Relaxed point defects in YCoC6N6 (P63/mmc)

Each is one defect in a periodic cell, named by the atoms that it adds and removes. Nearby atoms may have rearranged, and its site needn't be the most stable one. Unless it was free, the lattice is the bulk crystal's, which may come from another functional.

One interstitial Ca atom (C36CaCo6N36Y6), relaxed in r2SCAN with the lattice free:
85
Lattice="-0.0046 -12.701 -0.0487 11.1748 -6.3474 -0.0952 -0.0824 0.0499 12.9388" pbc="T T T"
Co 7.414 -12.732 -0.097
C 9.878 -6.911 0.92
C 8.691 -13.528 0.999
C 1.323 -13.432 1.024
C 6.058 -13.427 0.984
C 7.493 -11.212 0.972
C 4.981 -7.17 0.989
C 2.335 -6.95 0.968
C 3.807 -4.811 1.047
C 0.142 -11.099 1.077
N 7.571 -10.26 1.625
N 5.788 -7.702 1.625
N 9.021 -7.344 1.567
N 9.499 -13.974 1.7
N 5.235 -13.847 1.681
N 1.49 -7.337 1.661
N 0.163 -10.232 1.848
N 3.829 -3.907 1.769
N 2.078 -1.256 1.781
Y 7.532 -8.384 3.062
Y 0.047 -8.324 3.209
Y 3.712 -2.106 3.274
N 9.338 -7.79 4.494
N 6.322 -7.113 4.482
N 5.437 -14.03 4.619
N 7.271 -10.185 4.558
N 9.746 -13.672 4.704
N 2.281 -13.57 4.677
N 1.761 -7.705 4.661
N 3.376 -3.8 4.778
N -0.01 -10.07 4.937
C 10.025 -7.23 5.235
C 2.635 -7.124 5.226
C 5.416 -6.82 5.161
C 6.224 -13.499 5.281
C 8.875 -13.246 5.344
C 7.321 -11.11 5.252
C 11.084 -17.455 5.365
C 1.417 -13.24 5.37
C 3.545 -4.782 5.393
Co 3.939 -6.389 6.199
Co -0.007 -12.685 6.445
Co 7.441 -12.596 6.366
Ca 1.406 -8.788 6.869
C 3.823 -7.776 7.333
C 6.013 -11.968 7.398
C 9.715 -5.767 7.445
C 7.578 -14.108 7.452
C 1.153 -11.751 7.539
C 8.589 -11.624 7.466
C 4.892 -5.456 7.477
C 0.176 -1.533 7.521
N 3.656 -8.746 8.001
N 7.647 -15.067 8.096
N 5.142 -11.566 8.051
N 1.869 -11.048 8.128
N 8.85 -5.358 8.096
N 9.276 -10.995 8.156
N 5.602 -4.902 8.226
N 0.299 -2.488 8.165
N 0.339 -7.604 8.501
C 0.266 -6.532 8.943
Y 3.721 -10.456 9.587
Y 7.337 -4.217 9.568
Y 11.028 -10.535 9.665
N 9.091 -17.604 10.968
N 7.199 -15.094 11.018
N 2.163 -11.45 11.043
N 5.33 -11.313 11.045
N 3.626 -8.642 11.03
N 1.735 -4.806 11.009
N 10.979 -8.637 11.08
N 9.517 -11.451 11.169
N 5.939 -5.206 11.183
C 9.894 -18.055 11.671
C 7.256 -14.186 11.734
C 6.082 -11.845 11.748
C 3.604 -7.727 11.739
C 11.068 -7.69 11.742
C 2.459 -5.351 11.732
C 8.685 -11.95 11.802
C 1.35 -11.849 11.767
C 5.064 -5.585 11.84
Co -0.007 -12.524 12.865
Co 3.651 -6.242 12.857
